Relaxed surfaces of K5Ti6Te12 (C2/m)

Miller indices refer to the conventional cell with roughly a = 7.0 Å, b = 12.2 Å, c = 16.7 Å, beta = 98.0°. A slab's termination, or an adsorbate's site, needn't be the most stable one. Unless it was free, the lattice is the bulk crystal's, which may come from another functional.

A (13-3) slab (20 K, 48 Te and 24 Ti atoms, net moment 20 μB), relaxed in r2SCAN+rVV10:
92
Lattice="12.1354 0 0 3.9575 18.8692 0 0 0 25.3191" pbc="T T F"
Te 4.077 4.612 7.697
Te 8.092 4.603 7.702
K 6.065 11.001 7.669
K 10.119 11.003 7.667
K 14.161 11.006 7.67
Te 4.036 13.917 7.665
Te 8.076 13.89 7.665
Te 12.127 13.901 7.668
K 2.211 1.608 7.829
K 10.01 1.61 7.828
Te 12.155 4.491 7.833
Te 4.052 8.221 8.317
Te 8.111 8.224 8.312
Te 12.151 8.202 8.256
Te 4.03 17.606 8.314
Te 8.1 17.583 8.347
Te 12.094 17.568 8.351
Ti 2.027 6.254 8.541
Ti 10.138 6.256 8.538
Ti 10.087 15.638 8.541
Ti 6.072 15.665 8.536
Ti 14.139 15.664 8.538
Ti 6.087 6.301 8.592
K 4.065 3.327 10.881
K 8.158 3.326 10.887
K 4.052 12.765 10.878
K 8.086 12.77 10.886
K 12.135 12.773 10.887
Ti 12.153 8.108 11.141
Te 2.011 6.088 11.171
Te 6.087 6.099 11.247
Te 10.163 6.093 11.169
Ti 4.052 8.101 11.195
Ti 8.118 8.097 11.189
Te 6.051 15.49 11.198
Te 10.1 15.496 11.198
Te 14.151 15.486 11.198
Ti 4.024 17.495 11.174
Ti 8.058 17.502 11.193
Ti 12.146 17.508 11.197
Te 2.072 0.584 11.296
Te 6.136 0.559 11.329
Te 10.203 0.594 11.296
Te 6.082 10.046 11.268
Te 10.125 10.062 11.255
Te 14.17 10.063 11.255
Te 4.075 7.973 14.023
Te 8.079 7.963 14.023
Te 12.147 7.998 13.99
Ti 2.096 0.456 14.124
Ti 10.165 0.46 14.13
Te 4.136 2.469 14.149
Te 8.12 2.464 14.15
Te 12.196 2.458 14.072
Ti 6.081 9.931 14.145
Ti 10.094 9.918 14.122
Ti 14.182 9.924 14.127
Te 4.054 11.936 14.122
Te 8.089 11.94 14.121
Te 12.14 11.93 14.121
Te 4.023 17.38 14.051
Te 8.07 17.364 14.064
Te 12.115 17.364 14.065
Ti 6.129 0.449 14.179
K 2.082 5.23 14.438
K 10.124 5.231 14.433
K 6.053 14.661 14.441
K 10.106 14.653 14.432
K 14.154 14.657 14.433
Ti 12.195 2.256 16.727
Ti 4.121 2.303 16.778
Ti 8.145 2.301 16.781
Ti 4.032 11.761 16.783
Ti 8.102 11.762 16.782
Ti 12.153 11.788 16.778
Te 2.095 0.336 17.002
Te 10.172 0.333 17.007
Te 6.074 9.82 17.005
Te 14.14 9.843 16.972
Te 10.147 9.858 16.969
Te 6.132 0.355 17.064
Te 6.128 4.066 17.486
K 3.937 6.949 17.49
K 8.273 6.947 17.491
Te 2.07 3.945 17.622
Te 10.19 3.954 17.617
K 8.079 16.42 17.649
Te 6.069 13.51 17.654
Te 10.113 13.525 17.651
Te 14.164 13.536 17.654
K 4.04 16.426 17.65
K 12.121 16.423 17.652

A (101) slab (20 K, 48 Te and 24 Ti atoms, net moment 20 μB), relaxed in r2SCAN+rVV10:
92
Lattice="12.0876 0 0 0 18.9987 0 0 0 25.2518" pbc="T T F"
Te 0 8.44 7.628
Te 4.027 8.454 7.64
Te 8.061 8.454 7.64
K 2.025 11.366 7.629
K 10.063 11.366 7.629
K 6.044 11.399 7.684
Te 4.035 17.764 7.695
Te 8.052 17.764 7.695
K 2.205 1.819 7.764
K 9.883 1.819 7.764
Te 0 17.973 7.824
Te 0 4.716 8.237
Te 4.054 4.771 8.3
Te 8.034 4.771 8.3
Te 0 14.143 8.253
Te 4.014 14.178 8.317
Te 8.074 14.178 8.317
Ti 2.012 6.674 8.499
Ti 6.044 6.709 8.506
Ti 10.076 6.674 8.499
Ti 1.924 16.134 8.513
Ti 10.164 16.134 8.513
Ti 6.044 16.097 8.586
K 0 9.572 10.846
K 3.976 0.07 10.855
K 8.112 0.07 10.855
K 4.035 9.577 10.857
K 8.053 9.577 10.857
Ti 0 4.857 11.073
Te 1.992 2.865 11.23
Te 6.044 2.867 11.25
Te 10.095 2.865 11.23
Ti 4.024 4.814 11.157
Ti 8.063 4.814 11.157
Te 2.014 6.844 11.157
Te 6.044 6.838 11.162
Te 10.074 6.844 11.157
Te 2.015 12.291 11.231
Te 10.073 12.291 11.231
Ti 0 14.243 11.181
Ti 4.028 14.253 11.209
Ti 8.059 14.253 11.209
Te 1.983 16.268 11.153
Te 6.044 16.281 11.245
Te 10.105 16.268 11.153
Te 6.044 12.31 11.262
Te 0 0.963 14.007
Ti 2.016 2.991 14.043
Ti 10.072 2.991 14.043
Te 0 4.934 13.99
Te 4.029 4.953 14.021
Te 8.059 4.953 14.021
Te 0 14.377 14.002
Te 4.052 14.379 14.022
Te 8.036 14.379 14.022
Te 4.061 0.975 14.099
Te 8.027 0.975 14.099
Ti 6.044 3.001 14.07
Te 0 10.406 14.09
Te 4.03 10.4 14.094
Te 8.057 10.4 14.094
Ti 2.02 12.43 14.095
Ti 10.068 12.43 14.095
Ti 6.044 12.387 14.179
K 2.009 7.666 14.395
K 6.044 7.672 14.406
K 10.078 7.666 14.395
K 2.068 17.174 14.397
K 10.02 17.174 14.397
Ti 0 1.147 16.666
Ti 4.12 1.109 16.738
Ti 7.968 1.109 16.738
Ti 0 10.535 16.746
Ti 4.032 10.57 16.753
Ti 8.056 10.57 16.753
Te 2.03 3.066 16.935
Te 10.057 3.066 16.935
Te 6.044 3.101 16.998
Te 1.99 12.473 16.952
Te 6.044 12.528 17.015
Te 10.098 12.473 16.952
Te 6.044 18.27 17.428
K 3.839 15.425 17.488
K 8.249 15.425 17.488
K 0 5.845 17.568
K 4.019 5.878 17.623
K 8.069 5.878 17.623
Te 2.017 8.79 17.612
Te 6.044 8.804 17.623
Te 10.071 8.79 17.612
Te 2.009 18.479 17.556
Te 10.079 18.479 17.556

A (001) slab (5 K, 12 Te and 6 Ti atoms, net moment 5 μB), relaxed in r2SCAN+rVV10:
23
Lattice="7.0156 0 0 -3.5078 6.0438 0 0 0 32.0106" pbc="T T F"
K 0.014 4.008 8.104
Te 2.215 0.073 10.254
Te 5.716 1.931 10.269
Te 2.351 4.032 10.376
Ti 0.978 2.101 11.884
Ti -2.188 4.032 11.872
Ti 0.955 5.953 11.893
Te 3.426 2.027 13.444
Te 3.436 6.034 13.437
Te -0.056 4.017 13.616
K 2.264 0 16.005
K 5.695 1.965 15.992
K 2.339 4.078 16.018
Te 1.075 2.027 18.394
Te 4.599 0.01 18.574
Te 4.609 4.017 18.566
Ti 0.065 0.091 20.118
Ti 3.207 2.012 20.139
Ti 0.041 3.943 20.126
Te 5.684 2.012 21.634
Te 2.319 4.113 21.741
Te -1.195 5.971 21.757
K 1.005 2.036 23.907
